Relaxed structures: AgCd2AlS4

In AgCd2AlS4, a fraction x of the Cd atoms was replaced by Hg. Every composition used one cell of 16 atoms with 4 of these sites, and the atoms and the lattice relaxed.

Ag2Cd3HgAl2S8 (Pm), relaxed in PBEsol (VASP):
{"group": "Pm", "cell": {"a": 7.064, "b": 7.875, "c": 7.073, "beta": 111.53}, "sites": [["Ag", "1a", 0.9703, 0, 0.9777], ["Ag", "1b", 0.5221, 0.5, 0.5223], ["Al", "2c", 0.4963, 0.2485, 0.0067], ["Cd", "1b", 0.0148, 0.5, 0.0177], ["Cd", "2c", 0.0103, 0.2525, 0.5063], ["Hg", "1a", 0.4692, 0, 0.4525], ["S", "1a", 0.1028, 0, 0.3556], ["S", "1a", 0.593, 0, 0.8798], ["S", "1b", 0.1464, 0.5, 0.3889], ["S", "1b", 0.6158, 0.5, 0.9009], ["S", "2c", 0.1514, 0.2469, 0.8885], ["S", "2c", 0.6247, 0.2562, 0.3508]]}

Ag2Cd3HgAl2S8 (Pm), relaxed in r2SCAN (VASP):
{"group": "Pm", "cell": {"a": 7.163, "b": 7.862, "c": 7.22, "beta": 112.6}, "sites": [["Ag", "1a", 0.9625, 0, 0.9728], ["Ag", "1b", 0.5288, 0.5, 0.5297], ["Al", "2c", 0.4967, 0.2481, 0.0079], ["Cd", "1b", 0.0162, 0.5, 0.0216], ["Cd", "2c", 0.0141, 0.2533, 0.5105], ["Hg", "1a", 0.4589, 0, 0.4298], ["S", "1a", 0.1007, 0, 0.3553], ["S", "1a", 0.5848, 0, 0.8824], ["S", "1b", 0.1487, 0.5, 0.3902], ["S", "1b", 0.6151, 0.5, 0.9072], ["S", "2c", 0.1547, 0.2487, 0.8902], ["S", "2c", 0.6268, 0.2563, 0.3469]]}

AgCdHgAlS4 (Ama2), relaxed in PBEsol (VASP):
{"group": "Ama2", "cell": {"a": 7.869, "b": 7.956, "c": 11.739}, "sites": [["Ag", "4b", 0.25, 0.2782, 0.7471], ["Al", "4a", 0, 0, 0.9964], ["Cd", "4a", 0, 0, 0.5001], ["Hg", "4b", 0.25, 0.2887, 0.2558], ["S", "4b", 0.25, 0.0137, 0.1072], ["S", "4b", 0.25, 0.0242, 0.6242], ["S", "8c", 0.0069, 0.233, 0.8845]]}

AgCdHgAlS4 (Ama2), relaxed in r2SCAN (VASP):
{"group": "Ama2", "cell": {"a": 7.837, "b": 7.968, "c": 12.088}, "sites": [["Ag", "4b", 0.25, 0.2883, 0.7456], ["Al", "4a", 0, 0, 0.9962], ["Cd", "4a", 0, 0, 0.4995], ["Hg", "4b", 0.25, 0.3064, 0.2609], ["S", "4b", 0.25, 0.0173, 0.1017], ["S", "4b", 0.25, 0.0275, 0.6237], ["S", "8c", 0.007, 0.2313, 0.8862]]}

Ag2CdHg3Al2S8 (C2), relaxed in PBEsol (VASP):
{"group": "C2", "cell": {"a": 7.945, "b": 11.785, "c": 7.879, "beta": 90.05}, "sites": [["Ag", "4c", 0.2191, 0.7531, 0.7488], ["Al", "2a", 0, 0.0047, 0], ["Al", "2b", 0, 0.0038, 0.5], ["Cd", "2b", 0, 0.5019, 0.5], ["Hg", "2a", 0, 0.4956, 0], ["Hg", "4c", 0.2107, 0.243, 0.7515], ["S", "4c", 0.0146, 0.894, 0.2497], ["S", "4c", 0.0252, 0.3743, 0.2543], ["S", "4c", 0.2328, 0.1159, 0.4931], ["S", "4c", 0.2332, 0.1166, 0.0084]]}

Ag2CdHg3Al2S8 (C2), relaxed in r2SCAN (VASP):
{"group": "C2", "cell": {"a": 7.954, "b": 12.157, "c": 7.835, "beta": 90.03}, "sites": [["Ag", "4c", 0.2082, 0.7452, 0.7523], ["Al", "2a", 0, 0.4958, 0], ["Al", "2b", 0, 0.4955, 0.5], ["Cd", "2a", 0, 0.9976, 0], ["Hg", "2b", 0, 0.0029, 0.5], ["Hg", "4c", 0.1913, 0.2624, 0.7474], ["S", "4c", 0.018, 0.6004, 0.2502], ["S", "4c", 0.029, 0.1251, 0.246], ["S", "4c", 0.2311, 0.3851, 0.4909], ["S", "4c", 0.2312, 0.3858, 0.0066]]}

AgHg2AlS4 (Ama2), relaxed in PBEsol (VASP):
{"group": "Ama2", "cell": {"a": 7.892, "b": 7.93, "c": 11.834}, "sites": [["Ag", "4b", 0.25, 0.284, 0.7467], ["Al", "4a", 0, 0, 0.9953], ["Hg", "4a", 0, 0, 0.5021], ["Hg", "4b", 0.25, 0.2906, 0.2584], ["S", "4b", 0.25, 0.0156, 0.1048], ["S", "4b", 0.25, 0.0265, 0.627], ["S", "8c", 0.0084, 0.2331, 0.8829]]}

AgHg2AlS4 (Ama2), relaxed in r2SCAN (VASP):
{"group": "Ama2", "cell": {"a": 7.837, "b": 7.937, "c": 12.223}, "sites": [["Ag", "4b", 0.25, 0.2951, 0.7452], ["Al", "4a", 0, 0, 0.9953], ["Hg", "4a", 0, 0, 0.5007], ["Hg", "4b", 0.25, 0.3109, 0.2637], ["S", "4b", 0.25, 0.0185, 0.0991], ["S", "4b", 0.25, 0.0306, 0.6265], ["S", "8c", 0.0085, 0.231, 0.8848]]}
